Relaxed structures: LaNiRuGe2

One point defect at a time was put into LaNiRuGe2: Ru-on-Ge antisite; Ge-on-Ru antisite. The perfect cell has 25 atoms. Its lattice was held, and the atoms relaxed.

A neutral Ru-on-Ge antisite in LaNiRuGe2 (I-4m2), 25-atom cell, relaxed in r2SCAN:
25
Lattice="-2.049 6.1471 5.3887 -6.1471 -2.049 5.3887 2.049 -6.1471 5.3887" pbc="T T T"
Ru -0.017 -2.125 2.714
Ni -2.055 0.002 2.699
Ge -0.011 -0.032 3.951
La 2.035 -6.105 5.36
La -2.035 -2.091 5.36
La -2.049 2.049 5.422
Ge 0 -4.098 6.725
Ge -4.106 4.111 6.805
Ge -4.091 -4.094 6.855
Ge -4.105 -0.004 6.855
Ni -4.1 2.063 8.036
Ru -2.022 -4.07 8.1
Ni 0.006 -2.051 8.088
Ni -4.098 -2.049 8.104
Ru -6.175 -0.028 8.1
Ru -2.032 0.076 8.103
Ge -2.045 -6.149 9.309
Ge -2.038 -2.017 9.34
Ge -6.151 2.051 9.309
Ru -2.049 2.049 9.657
La -4.122 -4.16 10.709
La -4.074 0.062 10.709
Ge -6.139 -2.062 12.193
Ni -6.145 -0.014 13.425
Ru -4.098 -2.049 13.455

A neutral Ru-on-Ge antisite in LaNiRuGe2 (I-4m2), 25-atom cell, relaxed in PBEsol:
25
Lattice="-2.0331 6.0993 5.3233 -6.0993 -2.0331 5.3233 2.0331 -6.0993 5.3233" pbc="T T T"
Ru -0.017 -2.115 2.677
Ni -2.038 -0.004 2.676
Ge -0.003 -0.036 3.929
La 2.011 -6.057 5.295
La -2.011 -2.076 5.295
La -2.033 2.033 5.339
Ge -4.06 -4.056 6.73
Ge 0 -4.066 6.657
Ge -4.072 -0.01 6.73
Ge -4.076 4.083 6.687
Ni -4.062 2.044 7.937
Ru -2.016 -4.043 8.01
Ni -4.066 -2.033 7.998
Ni 0.005 -2.029 7.999
Ru -6.116 -0.023 8.01
Ru -2.016 0.081 8
Ge -2.033 -6.108 9.236
Ge -6.099 2.041 9.236
Ge -2.03 -1.997 9.253
Ru -2.033 2.033 9.537
La -4.091 -4.128 10.584
La -4.042 0.062 10.584
Ge -6.09 -2.05 12.01
Ru -4.066 -2.033 13.291
Ni -6.104 -0.011 13.26

A neutral Ge-on-Ru antisite in LaNiRuGe2 (I-4m2), 25-atom cell, relaxed in r2SCAN:
{"group": "I-4", "cell": {"a": 9.164, "c": 10.777}, "sites": [["Ge", "2b", 0, 0, 0.5], ["Ge", "4f", 0, 0.5, 0.6172], ["Ge", "8g", 0.0966, 0.798, 0.1171], ["Ge", "8g", 0.1042, 0.7919, 0.3764], ["La", "2c", 0, 0.5, 0.25], ["La", "8g", 0.0986, 0.7979, 0.7493], ["Ni", "2a", 0, 0, 0], ["Ni", "8g", 0.0994, 0.3025, 0.5009], ["Ru", "8g", 0.1028, 0.2978, 0.9958]]}

A neutral Ge-on-Ru antisite in LaNiRuGe2 (I-4m2), 25-atom cell, relaxed in PBEsol:
{"group": "I-4", "cell": {"a": 9.092, "c": 10.647}, "sites": [["Ge", "2b", 0, 0, 0.5], ["Ge", "4f", 0, 0.5, 0.62], ["Ge", "8g", 0.0966, 0.7977, 0.1196], ["Ge", "8g", 0.1041, 0.7917, 0.3742], ["La", "2c", 0, 0.5, 0.25], ["La", "8g", 0.0984, 0.7984, 0.7492], ["Ni", "2a", 0, 0, 0], ["Ni", "8g", 0.0992, 0.3021, 0.5013], ["Ru", "8g", 0.1026, 0.2978, 0.9956]]}
